Relaxed structures from a DFT study of interstitial H near the interface of SiO2 on the polar faces of 4H-SiC

They can include metastable forms and reference structures, such as a clean host or a free molecule. Learned potentials proposed many of the starting structures, and made any amorphous part.

A periodic cell (C91H9O63Si120, charge -1), relaxed in r2SCAN:
283
Lattice="11.0972 0 0 -0.4268 11.089 0 -0.8096 0.6209 25.9901" pbc="T T T"
C 4.067 4.622 0.506
C 4.942 1.62 0.646
C 3.176 7.613 0.633
C 7.966 1.028 0.741
C 0.974 5.288 0.727
C 6.161 6.852 0.702
C 8.278 9.015 0.701
C 10.856 0.102 0.763
C 1.891 2.371 0.756
C 10.015 3.039 0.79
C 7.038 3.879 0.78
C 9.188 6.056 0.815
C 0.188 8.28 0.8
C 5.308 9.804 0.781
C 2.326 10.55 0.755
Si 3.633 2.886 1.225
Si 2.757 5.842 1.164
Si 6.601 2.163 1.347
Si 5.741 5.12 1.29
Si 7.857 7.312 1.347
Si 4.88 8.074 1.329
Si 1.901 8.809 1.336
Si 7.038 10.309 1.264
Si 1.464 0.649 1.37
Si 0.608 3.567 1.38
Si 8.743 4.307 1.388
Si -0.221 6.576 1.429
Si 9.986 9.491 1.369
Si 4.039 11.032 1.357
Si 9.64 1.352 1.493
C 2.753 5.835 3.125
C 6.598 2.145 3.237
C 3.623 2.89 3.16
C 5.731 5.104 3.195
C 7.878 7.312 3.234
C 4.881 8.065 3.217
C 1.908 8.799 3.23
C 7.036 10.304 3.19
C 4.039 11.029 3.24
C 1.472 0.661 3.257
C 9.605 1.38 3.331
C 0.622 3.6 3.262
C 8.738 4.35 3.263
C -0.218 6.565 3.286
C 10.003 9.514 3.256
Si 5.312 3.38 3.84
Si 2.344 4.118 3.817
Si 4.451 6.335 3.82
Si 1.5 7.066 3.847
Si 6.594 8.565 3.834
Si 6.174 0.422 3.858
Si 3.188 1.172 3.852
Si 0.213 1.888 3.917
Si 8.302 2.626 3.888
Si 10.449 4.838 3.888
Si 7.441 5.588 3.852
Si 9.585 7.798 3.884
Si 3.609 9.3 3.861
Si 0.621 10.02 3.875
Si 8.729 10.743 3.895
C 5.314 3.379 5.743
C 2.345 4.123 5.733
C 7.443 5.594 5.746
C 4.455 6.341 5.728
C 1.494 7.071 5.746
C 6.591 8.563 5.736
C 6.172 0.415 5.754
C 3.186 1.17 5.758
C 0.202 1.894 5.794
C 8.299 2.629 5.77
C 10.444 4.847 5.769
C 9.586 7.805 5.769
C 3.609 9.302 5.759
C 0.622 10.027 5.773
C 8.725 10.752 5.778
Si 1.483 0.667 6.402
Si 9.58 1.394 6.386
Si 6.587 2.136 6.378
Si 3.614 2.891 6.385
Si 0.641 3.627 6.38
Si 8.729 4.36 6.373
Si 5.73 5.11 6.361
Si 2.764 5.843 6.381
Si -0.215 6.577 6.371
Si 7.865 7.326 6.364
Si 4.885 8.065 6.371
Si 1.908 8.796 6.389
Si 10.011 9.53 6.398
Si 7.016 10.276 6.396
Si 4.038 11.025 6.389
C 5.726 5.116 8.245
C -0.213 6.586 8.248
C 7.861 7.336 8.241
C 1.479 0.674 8.292
C 9.576 1.395 8.259
C 6.581 2.131 8.262
C 3.614 2.89 8.285
C 0.643 3.632 8.259
C 8.73 4.362 8.251
C 2.759 5.846 8.28
C 4.886 8.068 8.268
C 1.906 8.801 8.28
C 10.01 9.539 8.283
C 7.014 10.284 8.289
C 4.035 11.024 8.287
Si 6.992 3.863 8.843
Si 9.161 6.119 8.832
Si 7.873 0.922 8.921
Si 4.882 1.657 8.943
Si 1.909 2.407 8.925
Si 10.038 3.111 8.856
Si 4.033 4.614 8.921
Si 1.052 5.352 8.914
Si 6.163 6.837 8.895
Si 3.188 7.571 8.921
Si 0.197 8.306 8.906
Si 8.296 9.051 8.91
Si 5.309 9.788 8.927
Si 2.332 10.527 8.918
Si -0.665 11.271 8.912
C 10.047 3.103 10.717
C 6.981 3.858 10.693
C 9.158 6.128 10.681
C 7.875 0.931 10.831
C 1.905 2.42 10.828
C 4.036 4.62 10.826
C 1.049 5.354 10.822
C 6.162 6.84 10.793
C 3.19 7.578 10.827
C 0.19 8.305 10.795
C 8.293 9.054 10.804
C 5.308 9.792 10.831
C 2.326 10.533 10.804
C -0.671 11.283 10.802
C 4.877 1.659 10.87
Si 8.729 4.363 11.115
Si 1.47 0.685 11.411
Si 5.768 5.103 11.402
Si -0.261 6.571 11.407
Si 7.878 7.308 11.401
Si 1.892 8.81 11.428
Si 10.011 9.553 11.409
Si 9.583 1.433 11.465
Si 6.602 2.174 11.461
Si 3.598 2.913 11.504
Si 0.601 3.633 11.461
Si 2.761 5.854 11.465
Si 4.897 8.071 11.479
Si 7.017 10.288 11.455
Si 4.02 11.006 11.488
C 8.733 4.349 12.838
C 1.474 0.693 13.26
C 5.81 5.094 13.281
C -0.292 6.546 13.305
C 7.895 7.282 13.295
C 1.868 8.812 13.298
C 10.012 9.571 13.276
C 7.016 10.292 13.342
C 9.58 1.461 13.442
C 6.614 2.191 13.389
C 0.56 3.642 13.406
C 2.778 5.873 13.369
C 4.91 8.07 13.423
C 4.017 10.991 13.405
C 3.578 2.938 13.458
Si 7.631 5.45 13.816
Si 8.351 2.889 13.898
Si 10.191 4.805 13.863
Si 4.549 6.313 13.943
Si 1.412 7.088 13.905
Si 9.59 7.829 13.865
Si 0.612 10.067 13.899
Si 6.164 0.444 13.981
Si 3.162 1.164 13.955
Si 0.227 1.891 13.992
Si 5.34 3.426 13.974
Si 6.657 8.539 13.985
Si 8.725 10.784 13.956
Si 2.239 4.21 14.055
Si 3.539 9.229 14.056
C 8.716 4.416 15.165
H 1.241 7.163 15.349
O 9.534 7.953 15.492
O 0.665 10.262 15.537
O 6.057 0.479 15.59
O 2.97 1.059 15.578
O 0.45 1.708 15.642
O 5.49 3.638 15.604
O 4.789 6.179 15.568
O 6.984 8.568 15.611
O 8.728 10.516 15.582
O 1.973 4.498 15.666
O 3.271 8.959 15.664
Si 1.546 0.594 16.229
Si 8.482 9.006 16.172
H 8.695 4.455 16.252
Si 5.17 4.926 16.542
H 10.391 1.904 17.059
Si 2.367 5.152 17.115
O 2.378 6.767 17.096
Si 2.951 8.293 17.142
Si 6.213 0.763 17.167
O 7.439 1.792 17.358
O 3.853 4.595 17.413
O 6.265 5.272 17.665
O 8.751 8.939 17.728
O 1.72 0.505 17.81
O 4.87 1.47 17.755
O 4.39 8.25 17.843
O 6.042 10.394 17.833
O 10.025 1.615 17.903
O 1.911 9.139 18.038
O 1.484 4.576 18.337
Si 8.613 2.166 18.422
O 8.685 3.796 18.572
Si 5.542 9.058 18.618
O 8.936 6.518 18.817
O 6.687 7.957 18.855
Si 8.308 8.017 18.999
Si 1.423 10.411 18.957
Si 4.549 2.218 19.164
O 2.988 2.608 19.304
Si 5.867 5.052 19.267
O 5.47 3.497 19.419
Si 8.679 5.095 19.556
Si 1.866 3.703 19.669
H 4.798 5.941 19.712
O 0.027 10.413 19.709
O 8.227 1.402 19.787
O 4.963 9.563 20.027
H -0.317 8.217 20.063
O 2.577 10.632 20.109
O 0.51 3.006 20.199
O 7.186 5.246 20.18
O 4.989 1.168 20.301
O 8.623 8.816 20.34
O 9.758 4.835 20.721
Si -0.947 9.466 20.708
Si 4.098 10.755 20.666
O 2.421 4.653 20.891
Si 8.765 1.033 21.28
Si -0.533 3.56 21.325
O 9.328 10.893 21.36
O 9.543 2.409 21.754
O 1.062 6.698 21.796
O 7.387 0.881 22.203
Si 1.633 5.239 22.191
O -0.294 9.063 22.216
O 4.516 10.672 22.234
O 0.41 4.191 22.518
Si 0.178 7.653 22.767
Si 5.658 11.507 23.048
O 9.97 6.756 23.205
O 2.534 5.475 23.524
O 5.261 1.561 23.831
O 8.81 4.451 24.115
O 1.136 7.87 24.089
O 4.144 3.687 24.241
O 9.776 2.034 24.336
O 5.09 5.977 24.319
O 3.936 8.164 24.277
O 6.686 8.227 24.289
O 2.388 10.092 24.338
O 6.159 10.634 24.312
O 0.013 11.249 24.345
O 2.653 1.564 24.366
O 8.716 10.368 24.355
Si 9.593 5.859 24.47
Si 3.688 5.159 24.606
Si 4.109 2.183 24.741
Si 5.325 7.503 24.82
Si 2.434 8.536 24.765
Si 7.322 9.66 24.829
Si 1.513 11.307 24.895
Si 9.64 11.62 24.877
Si 8.796 3.112 25.049
O 7.447 2.13 25.336
O -0.097 5.624 25.297
O 8.565 6.76 25.361
H 0.997 3.004 25.651
H 6.259 4.487 25.675
H -0.64 8.854 25.694
H 4.467 10.435 25.678

A periodic cell (C91H9O63Si120, charge -1), relaxed in r2SCAN:
283
Lattice="11.0972 0 0 -0.4268 11.089 0 -0.8096 0.6209 25.9901" pbc="T T T"
C 4.055 4.628 0.502
C 4.926 1.628 0.647
C 3.166 7.62 0.625
C 7.955 1.036 0.731
C 0.967 5.295 0.724
C 6.151 6.857 0.697
C 8.27 9.02 0.699
C 10.844 0.107 0.756
C 1.88 2.377 0.755
C 10.008 3.044 0.78
C 7.027 3.884 0.773
C 9.18 6.062 0.807
C 0.178 8.284 0.798
C 5.297 9.811 0.779
C 2.312 10.555 0.754
Si 3.62 2.893 1.228
Si 2.749 5.848 1.164
Si 6.589 2.169 1.343
Si 5.731 5.125 1.288
Si 7.848 7.315 1.345
Si 4.871 8.08 1.327
Si 1.891 8.813 1.336
Si 7.028 10.315 1.261
Si 1.452 0.655 1.371
Si 0.599 3.574 1.377
Si 8.733 4.312 1.38
Si -0.23 6.58 1.428
Si 9.977 9.495 1.369
Si 4.027 11.037 1.357
Si 9.628 1.359 1.487
C 2.744 5.839 3.122
C 6.588 2.148 3.231
C 3.613 2.895 3.159
C 5.722 5.108 3.19
C 7.87 7.315 3.229
C 4.872 8.068 3.213
C 1.899 8.802 3.227
C 7.028 10.308 3.186
C 4.028 11.032 3.238
C 1.462 0.665 3.254
C 9.596 1.384 3.324
C 0.613 3.605 3.258
C 8.73 4.353 3.256
C -0.226 6.568 3.284
C 9.994 9.517 3.253
Si 5.303 3.384 3.838
Si 2.334 4.122 3.817
Si 7.432 5.591 3.849
Si 4.442 6.337 3.82
Si 1.491 7.069 3.847
Si 6.586 8.568 3.832
Si 6.165 0.426 3.856
Si 3.178 1.175 3.852
Si 0.204 1.892 3.915
Si 8.292 2.63 3.884
Si 10.439 4.841 3.887
Si 9.576 7.801 3.883
Si 3.6 9.303 3.861
Si 0.613 10.023 3.875
Si 8.72 10.747 3.893
C 6.163 0.416 5.749
C 5.305 3.38 5.739
C 2.336 4.125 5.731
C 7.434 5.594 5.741
C 4.446 6.341 5.725
C 1.487 7.072 5.745
C 6.583 8.564 5.732
C 3.177 1.172 5.755
C 0.195 1.897 5.79
C 8.29 2.631 5.765
C 10.436 4.849 5.766
C 9.578 7.806 5.766
C 3.6 9.302 5.756
C 0.615 10.028 5.77
C 8.718 10.754 5.774
Si 1.475 0.668 6.402
Si 9.572 1.395 6.384
Si 6.578 2.138 6.376
Si 3.606 2.892 6.386
Si 0.633 3.629 6.381
Si 8.72 4.361 6.372
Si 5.722 5.11 6.361
Si 2.755 5.843 6.383
Si -0.223 6.578 6.372
Si 7.858 7.326 6.362
Si 4.877 8.065 6.37
Si 1.901 8.797 6.39
Si 10.004 9.531 6.398
Si 7.008 10.277 6.393
Si 4.03 11.026 6.389
C 8.723 4.362 8.247
C 5.718 5.114 8.243
C -0.22 6.585 8.248
C 7.854 7.334 8.237
C 1.473 0.673 8.29
C 9.57 1.396 8.254
C 6.573 2.131 8.257
C 3.606 2.889 8.285
C 0.638 3.632 8.259
C 2.751 5.844 8.282
C 4.878 8.065 8.264
C 1.9 8.799 8.279
C 10.005 9.537 8.28
C 7.006 10.282 8.283
C 4.026 11.024 8.284
Si 6.985 3.862 8.842
Si 9.155 6.119 8.834
Si 7.867 0.923 8.914
Si 4.874 1.655 8.944
Si 1.902 2.405 8.93
Si 10.031 3.112 8.853
Si 4.025 4.612 8.925
Si 1.044 5.351 8.921
Si 6.156 6.834 8.894
Si 3.18 7.569 8.924
Si 0.191 8.303 8.909
Si 8.289 9.049 8.905
Si 5.299 9.786 8.923
Si 2.324 10.525 8.921
Si -0.671 11.27 8.91
C 10.043 3.106 10.71
C 6.977 3.855 10.69
C 9.154 6.128 10.681
C 7.87 0.931 10.817
C 1.898 2.415 10.833
C 4.028 4.614 10.831
C 1.041 5.351 10.832
C 6.157 6.835 10.789
C 3.183 7.571 10.827
C 0.187 8.3 10.797
C 8.286 9.051 10.795
C 5.297 9.786 10.822
C 2.318 10.527 10.807
C -0.676 11.281 10.796
C 4.871 1.654 10.87
Si 8.724 4.363 11.114
Si 1.463 0.68 11.418
Si 5.763 5.098 11.402
Si -0.269 6.571 11.422
Si 7.873 7.307 11.402
Si 1.89 8.803 11.438
Si 10.005 9.548 11.403
Si 7.007 10.288 11.435
Si 9.58 1.437 11.451
Si 6.598 2.169 11.456
Si 3.591 2.905 11.513
Si 0.594 3.628 11.47
Si 2.756 5.849 11.474
Si 4.89 8.063 11.477
Si 4.012 11 11.492
C 8.73 4.352 12.837
C 1.467 0.681 13.269
C 5.807 5.084 13.277
C -0.301 6.55 13.329
C 7.887 7.281 13.294
C 1.871 8.802 13.313
C 10.005 9.57 13.263
C 7.004 10.293 13.306
C 9.578 1.47 13.411
C 6.613 2.183 13.379
C 0.554 3.632 13.418
C 2.774 5.865 13.379
C 4.907 8.056 13.413
C 4.01 10.982 13.41
C 3.572 2.924 13.473
Si 7.625 5.448 13.816
Si 8.346 2.887 13.888
Si 10.184 4.802 13.874
Si 1.411 7.081 13.929
Si 9.572 7.839 13.886
Si 0.604 10.051 13.898
Si 8.712 10.801 13.902
Si 6.16 0.436 13.974
Si 3.153 1.147 13.977
Si 0.218 1.876 14.004
Si 5.342 3.414 13.972
Si 4.551 6.3 13.951
Si 6.647 8.546 13.963
Si 2.233 4.202 14.063
Si 3.551 9.214 14.07
C 8.707 4.408 15.165
H 1.259 7.157 15.377
O 9.482 8.018 15.504
O 0.658 10.212 15.539
O 8.697 10.6 15.518
O 6.045 0.462 15.582
O 2.943 1.022 15.602
O 5.52 3.612 15.596
O 4.803 6.141 15.573
O 6.948 8.629 15.579
O 0.425 1.656 15.659
O 1.957 4.49 15.671
O 3.349 8.923 15.684
Si 8.432 9.11 16.149
Si 1.522 0.535 16.247
H 8.685 4.447 16.252
Si 5.182 4.883 16.549
H 10.358 1.726 17.079
Si 2.39 5.121 17.119
O 2.477 6.732 17.113
Si 6.189 0.729 17.166
Si 3.127 8.23 17.171
O 7.424 1.754 17.355
O 3.857 4.511 17.393
O 4.851 1.477 17.729
O 6.257 5.218 17.69
O 8.639 9.215 17.687
O 4.58 8.148 17.847
O 1.234 11.476 17.839
O 10.004 1.478 17.943
O 6.008 10.389 17.855
O 2.085 9.079 18.078
O 1.5 4.553 18.344
Si 8.599 2.087 18.416
O 8.717 3.695 18.585
O 8.788 6.372 18.619
H -0.81 8.004 18.697
Si 5.733 8.983 18.66
Si 8.783 8.041 18.882
O 6.976 8.05 18.962
Si 1.486 10.299 18.97
Si 4.526 2.185 19.155
O 2.951 2.538 19.322
Si 5.872 5.021 19.297
O 5.394 3.486 19.458
Si 8.652 5.053 19.485
Si 1.86 3.668 19.67
H 4.841 5.957 19.737
O 8.188 1.349 19.8
O 0.094 10.123 19.754
O 4.992 9.487 20.021
O 2.588 10.596 20.146
O 0.488 2.999 20.215
O 7.198 5.112 20.211
O 5.011 1.111 20.257
O 8.898 8.778 20.388
O 9.795 4.922 20.635
Si 4.144 10.694 20.636
O 2.421 4.623 20.891
Si 10.073 9.749 20.874
Si 8.686 1.18 21.319
Si -0.56 3.647 21.287
O 9.358 11.093 21.467
O 9.443 2.561 21.736
O 1.071 6.707 21.76
O -0.215 9.04 22.108
O 7.359 0.944 22.25
Si 1.637 5.242 22.172
O 4.541 10.651 22.218
O 0.379 4.24 22.502
Si 0.198 7.644 22.749
Si 5.626 11.509 23.064
O 9.974 6.793 23.202
O 2.522 5.489 23.514
O 5.21 1.542 23.846
O 8.82 4.465 24.108
O 1.14 7.899 24.061
O 4.124 3.693 24.234
O 9.76 2.029 24.314
O 5.075 5.984 24.314
O 3.933 8.179 24.271
O 6.678 8.233 24.285
O 2.386 10.112 24.337
O 8.708 10.362 24.342
O 6.155 10.643 24.319
O -0.004 11.233 24.336
O 2.611 1.586 24.373
Si 9.594 5.877 24.463
Si 3.674 5.167 24.601
Si 4.072 2.194 24.749
Si 5.316 7.508 24.816
Si 2.435 8.554 24.761
Si 7.312 9.661 24.832
Si 1.495 11.315 24.899
Si 9.627 11.62 24.876
Si 8.792 3.119 25.038
O 7.439 2.139 25.325
O -0.096 5.646 25.288
O 8.562 6.772 25.352
H 0.988 3.011 25.649
H 6.247 4.492 25.668
H -0.65 8.858 25.693
H 4.455 10.443 25.676

A periodic cell (C91H9O63Si120, charge -1), relaxed in r2SCAN:
283
Lattice="11.0972 0 0 -0.4268 11.089 0 -0.8096 0.6209 25.9901" pbc="T T T"
C 4.075 4.608 0.531
C 3.147 7.597 0.574
C 7.959 1.028 0.735
C 4.934 1.608 0.671
C 0.974 5.279 0.729
C 6.148 6.85 0.694
C 8.274 9.012 0.693
C 10.85 0.098 0.761
C 1.89 2.366 0.764
C 10.015 3.031 0.793
C 7.036 3.875 0.787
C 9.188 6.055 0.797
C 0.179 8.273 0.79
C 5.299 9.798 0.77
C 2.319 10.542 0.752
Si 3.63 2.878 1.242
Si 2.753 5.839 1.152
Si 5.742 5.118 1.299
Si 7.849 7.304 1.333
Si 4.851 8.064 1.294
Si 1.896 8.792 1.312
Si 7.029 10.303 1.252
Si 1.461 0.641 1.369
Si 6.597 2.16 1.353
Si 0.606 3.563 1.38
Si 8.744 4.306 1.378
Si -0.223 6.57 1.423
Si 9.983 9.482 1.361
Si 4.029 11.018 1.361
Si 9.634 1.347 1.489
C 2.75 5.828 3.123
C 6.594 2.138 3.242
C 3.619 2.881 3.172
C 5.73 5.099 3.202
C 7.873 7.304 3.225
C 4.868 8.056 3.199
C 1.903 8.788 3.219
C 7.03 10.297 3.183
C 4.033 11.017 3.244
C 1.468 0.652 3.257
C 9.6 1.372 3.329
C 0.619 3.592 3.265
C 8.737 4.345 3.259
C -0.221 6.558 3.284
C 9.998 9.506 3.251
Si 5.309 3.374 3.842
Si 2.34 4.113 3.817
Si 7.439 5.582 3.849
Si 4.445 6.329 3.815
Si 1.497 7.058 3.841
Si 6.584 8.555 3.818
Si 6.169 0.413 3.855
Si 3.183 1.162 3.854
Si 0.209 1.879 3.915
Si 8.3 2.62 3.885
Si 10.446 4.831 3.885
Si 9.58 7.789 3.877
Si 3.602 9.288 3.854
Si 0.618 10.009 3.867
Si 8.723 10.735 3.888
C 5.311 3.37 5.747
C 2.341 4.114 5.736
C 7.441 5.585 5.746
C 4.451 6.332 5.727
C 1.491 7.062 5.745
C 6.585 8.553 5.729
C 6.168 0.405 5.753
C 3.181 1.16 5.761
C 0.199 1.885 5.795
C 8.296 2.621 5.771
C 10.441 4.838 5.769
C 9.581 7.796 5.766
C 3.604 9.291 5.757
C 0.619 10.017 5.77
C 8.721 10.742 5.776
Si 1.479 0.656 6.401
Si 9.576 1.384 6.383
Si 6.584 2.127 6.376
Si 3.61 2.882 6.385
Si 0.638 3.618 6.379
Si 8.726 4.351 6.371
Si 5.727 5.102 6.359
Si 2.76 5.834 6.379
Si -0.219 6.568 6.368
Si 7.861 7.317 6.358
Si 4.881 8.056 6.367
Si 1.905 8.786 6.386
Si 10.008 9.52 6.393
Si 7.012 10.265 6.39
Si 4.034 11.014 6.387
C 5.723 5.105 8.247
C -0.216 6.575 8.249
C 7.858 7.326 8.239
C 1.476 0.663 8.295
C 9.574 1.384 8.26
C 6.578 2.12 8.263
C 3.61 2.879 8.289
C 0.641 3.621 8.262
C 8.728 4.351 8.252
C 2.755 5.835 8.283
C 4.883 8.057 8.268
C 1.904 8.79 8.282
C 10.008 9.528 8.283
C 7.011 10.272 8.287
C 4.031 11.014 8.289
Si 6.989 3.852 8.841
Si 9.159 6.109 8.831
Si 7.87 0.911 8.917
Si 4.879 1.645 8.942
Si 1.906 2.395 8.928
Si 10.036 3.1 8.855
Si 4.029 4.603 8.922
Si 1.049 5.341 8.915
Si 6.16 6.826 8.892
Si 3.185 7.559 8.92
Si 0.194 8.295 8.904
Si 8.293 9.04 8.905
Si 5.305 9.778 8.924
Si 2.328 10.516 8.919
Si -0.668 11.259 8.911
C 10.046 3.092 10.718
C 6.98 3.846 10.694
C 9.157 6.117 10.682
C 7.873 0.919 10.83
C 1.902 2.406 10.838
C 4.032 4.606 10.833
C 1.046 5.34 10.829
C 6.161 6.827 10.792
C 3.187 7.564 10.83
C 0.188 8.292 10.797
C 8.29 9.042 10.803
C 5.304 9.781 10.832
C 2.323 10.521 10.81
C -0.673 11.271 10.805
C 4.874 1.648 10.875
Si 8.727 4.352 11.112
Si 1.467 0.672 11.419
Si 5.766 5.09 11.399
Si -0.264 6.559 11.409
Si 7.876 7.297 11.4
Si 1.89 8.796 11.428
Si 10.008 9.539 11.406
Si 7.015 10.277 11.449
Si 9.582 1.423 11.46
Si 6.601 2.162 11.458
Si 3.595 2.899 11.513
Si 0.599 3.619 11.468
Si 2.758 5.84 11.468
Si 4.896 8.058 11.474
Si 4.017 10.995 11.49
C 8.733 4.339 12.836
C 1.471 0.676 13.275
C 5.809 5.08 13.279
C -0.293 6.535 13.314
C 7.893 7.271 13.298
C 1.87 8.796 13.301
C 10.009 9.557 13.275
C 7.014 10.28 13.336
C 9.579 1.453 13.438
C 6.614 2.178 13.39
C 0.559 3.626 13.425
C 2.776 5.857 13.377
C 4.912 8.055 13.418
C 4.015 10.98 13.414
C 3.575 2.92 13.48
Si 7.629 5.438 13.812
Si 8.349 2.879 13.894
Si 10.188 4.793 13.867
Si 4.548 6.299 13.939
Si 1.413 7.074 13.914
Si 9.587 7.817 13.869
Si 0.61 10.045 13.898
Si 8.723 10.778 13.94
Si 6.166 0.431 13.978
Si 3.156 1.145 13.98
Si 0.22 1.872 14.006
Si 5.343 3.413 13.977
Si 6.655 8.529 13.981
Si 3.546 9.216 14.047
Si 2.237 4.197 14.073
C 8.71 4.408 15.161
H 1.252 7.15 15.36
O 9.526 7.956 15.499
O 0.657 10.212 15.543
O 6.071 0.455 15.593
O 2.946 1.02 15.61
O 5.514 3.629 15.606
O 4.792 6.165 15.565
O 6.982 8.575 15.612
O 8.727 10.53 15.57
O 0.424 1.66 15.664
O 1.975 4.484 15.69
O 3.298 8.944 15.658
Si 1.518 0.542 16.243
H 8.688 4.449 16.247
Si 8.479 9.023 16.157
Si 5.184 4.916 16.538
H 10.401 1.829 17.115
Si 2.391 5.132 17.137
O 2.439 6.749 17.108
Si 3.06 8.254 17.129
Si 6.239 0.779 17.157
O 7.46 1.824 17.318
O 3.876 4.563 17.414
O 4.898 1.482 17.744
O 6.271 5.29 17.663
O 8.749 9.01 17.717
O 4.537 8.201 17.762
O 1.204 11.499 17.838
O 6.085 10.432 17.87
O 10.015 1.621 17.976
O 2.075 9.111 18.081
Si 8.601 2.248 18.394
O 1.521 4.593 18.386
O 8.71 3.877 18.48
Si 5.565 9.088 18.625
O 8.959 6.6 18.786
O 6.756 8.083 19.026
Si 8.376 8.102 19.006
Si 1.447 10.324 18.968
Si 4.551 2.223 19.15
O 2.979 2.571 19.248
Si 5.883 5.055 19.267
O 5.473 3.501 19.426
Si 8.711 5.157 19.495
Si 1.898 3.678 19.701
H 4.827 5.952 19.724
O 0.033 10.024 19.659
O 8.144 1.578 19.793
O 4.814 9.562 19.955
O 7.227 5.259 20.143
O 0.52 3.002 20.225
O 2.486 10.684 20.18
O 4.963 1.166 20.291
O 8.881 8.863 20.316
O 9.826 4.907 20.613
Si 4.041 10.77 20.672
Si 10.085 9.797 20.897
O 2.521 4.526 20.951
H -0.543 7.373 21.023
Si 8.664 1.274 21.295
Si -0.511 3.664 21.311
O 9.309 11.166 21.322
O 9.47 2.602 21.77
O 1.408 6.723 21.778
O 7.34 0.974 22.208
Si 1.743 5.236 22.213
O -0.233 9.27 22.209
O 4.539 10.654 22.208
Si 0.101 7.621 22.358
O 0.422 4.283 22.492
Si 5.636 11.508 23.059
O 10.003 6.749 23.173
O 2.54 5.352 23.615
O 5.211 1.507 23.856
O 1.085 7.918 23.886
O 8.83 4.473 24.131
O 3.91 8.162 24.249
O 9.744 2.025 24.319
O 4.264 3.677 24.304
O 5.096 5.982 24.325
O 6.671 8.227 24.285
O 2.397 10.11 24.327
O 8.723 10.361 24.34
O 6.189 10.632 24.284
O 0.01 11.28 24.341
O 2.633 1.596 24.386
Si 9.637 5.893 24.447
Si 2.349 8.508 24.64
Si 3.73 5.13 24.656
Si 4.099 2.177 24.779
Si 5.293 7.516 24.807
Si 7.332 9.645 24.825
Si 1.513 11.31 24.89
Si 9.635 11.621 24.88
Si 8.794 3.127 25.047
O 7.432 2.148 25.332
O -0.077 5.616 25.303
O 8.6 6.789 25.35
H 1.005 3.005 25.658
H 6.254 4.482 25.683
H -0.639 8.831 25.683
H 4.441 10.435 25.667
